Crystal record: Nd3GeN (Pm-3m)

Nd3GeN was built from La3GeN (Pm-3m; itself a constructed crystal) by replacing La by Nd.

How was it computed?
PBEsol: plane-wave DFT (VASP), gave the structure
PET-OMat-S: machine-learned potential, relaxed for itself
r2SCAN: meta-GGA DFT (VASP), relaxed for itself

Computing times, on virtual CPUs of a shared AMD EPYC server
Method | k-points | One run
PBEsol (VASP) | 8×8×8 | 6.8 min on 4 CPUs
r2SCAN (VASP) | 8×8×8 | 4.9 min on 8 CPUs
PET-OMat-S | n/a | under 1 s on 1 CPU
One run is the wall time to compute the 5-atom cell from scratch, at fixed geometry with those k-points, plus any analysis of its bands, orbitals and charges, which differs between methods.

A machine-learned potential finds that this structure, once disturbed, distorts and gains at least 43 meV per atom. PBEsol: Without U the 4f levels lie too near the Fermi level. r2SCAN: Without U the 4f levels lie too near the Fermi level. The spins were started parallel, and another order may lie lower.

What does the calculation predict?
Formation energy (eV/atom): PBEsol gives −1.029, PET-OMat-S gives −0.878, r2SCAN gives −1.139
Spin moment per atom (μB): PBEsol gives 2.17, r2SCAN gives 2.15
Volume per atom (Å³): PBEsol gives 21.75, PET-OMat-S gives 24.04, r2SCAN gives 23.46
Bulk modulus (GPa): PET-OMat-S gives 79

It has no band gap in PBEsol, and the states at the Fermi level are mainly Nd f. The hybrid HSE06 in the program VASP has no result, as it failed a test of convergence.

What is known of its stability?
At 0 K, PET-OMat-S finds it unstable, with imaginary vibration in a supercell of 40 atoms (down to 48i cm⁻¹).

Where are the atoms?
data_Nd3GeN
_symmetry_space_group_name_H-M 'Pm-3m'
_symmetry_Int_Tables_number 221
_cell_length_a 4.773
_cell_length_b 4.773
_cell_length_c 4.773
_cell_angle_alpha 90
_cell_angle_beta 90
_cell_angle_gamma 90
loop_
_atom_site_label
_atom_site_fract_x
_atom_site_fract_y
_atom_site_fract_z
N1 0.5 0.5 0.5
Ge1 0 0 0
Nd1 0 0.5 0.5